Relaxed structures: β-Al0.75In0.25GaO3/β-Al1.5In0.25Ga0.25O3 on β-Al0.5Ga1.5O3(001)

Each layer is strained to the substrate's lattice, and an alloy is one ordered cell. In a superlattice, the layers' middles were held while the interfaces relaxed.

A superlattice of the two layers (Al22Ga13In5O60), relaxed in r2SCAN:
100
Lattice="12.142 0 0 0 3.007 0 5.4363 0 28.1051" pbc="T T T"
O 8.018 1.504 0.492
O 1.837 0 0.654
Ga 4.494 1.504 1.056
Ga 10.835 0 1.237
O 5.496 0 1.362
O 11.837 1.504 1.527
In 7.553 0 1.834
Al 1.493 1.504 1.808
O 3.278 1.504 2.466
O 9.586 0 2.629
O 1.34 0 3.174
O 7.49 1.504 3.373
Al 3.134 0 3.809
Al 9.38 1.504 3.995
O 4.986 0 4.124
O 11.211 1.504 4.29
Ga 5.993 1.504 4.461
Ga 12.213 0 4.572
O 2.803 1.504 4.921
O 9.085 0 5.088
O 6.646 1.504 6.142
O 12.652 0 6.372
Ga 3.119 1.504 6.724
Ga 9.465 0 6.888
O 4.122 0 7.03
O 10.478 1.504 7.174
In 6.186 0 7.489
Al 12.271 1.504 7.507
O 1.92 1.504 8.156
O 8.223 0 8.293
O 12.117 0 8.854
O 6.123 1.504 9.039
Al 13.92 0 9.487
Al 8.013 1.504 9.663
O 3.624 0 9.807
O 9.849 1.504 9.959
Ga 4.628 1.504 10.138
Ga 10.851 0 10.257
O 13.581 1.504 10.602
O 7.72 0 10.761
O 5.295 1.504 11.814
O 11.286 0 12.059
Ga 13.895 1.504 12.409
Ga 8.111 0 12.555
O 2.768 0 12.699
O 9.123 1.504 12.836
In 4.84 0 13.16
Al 10.909 1.504 13.195
O 12.686 1.504 13.837
O 6.884 0 13.967
O 10.728 0 14.574
O 4.791 1.504 14.707
Al 12.544 0 15.185
Al 6.696 1.504 15.341
O 14.405 0 15.431
O 8.558 1.504 15.596
Ga 3.26 1.504 15.752
Al 9.451 0 15.863
O 12.265 1.504 16.31
O 6.438 0 16.461
O 3.919 1.504 17.426
O 9.85 0 17.596
Al 12.614 1.504 18.034
Al 6.819 0 18.19
O 13.517 0 18.289
O 7.725 1.504 18.447
Al 9.554 1.504 18.736
In 15.636 0 18.764
O 11.372 1.504 19.34
O 5.587 0 19.509
O 9.407 0 20.131
O 15.611 1.504 20.293
Al 11.22 0 20.718
Al 5.391 1.504 20.899
O 13.083 0 20.992
O 7.248 1.504 21.175
Ga 14.073 1.504 21.333
Al 8.142 0 21.434
O 10.955 1.504 21.854
O 5.127 0 22.02
O 14.746 1.504 22.995
O 8.541 0 23.164
Al 11.291 1.504 23.589
Al 5.5 0 23.752
O 12.192 0 23.86
O 6.4 1.504 24.015
In 14.309 0 24.33
Al 8.226 1.504 24.301
O 10.055 1.504 24.899
O 16.414 0 25.071
O 8.083 0 25.685
O 14.284 1.504 25.853
Al 9.909 0 26.253
Al 16.226 1.504 26.442
O 11.769 0 26.586
O 5.941 1.504 26.77
Ga 12.77 1.504 26.934
Al 6.846 0 27.026
O 9.605 1.504 27.364
O 15.925 0 27.538
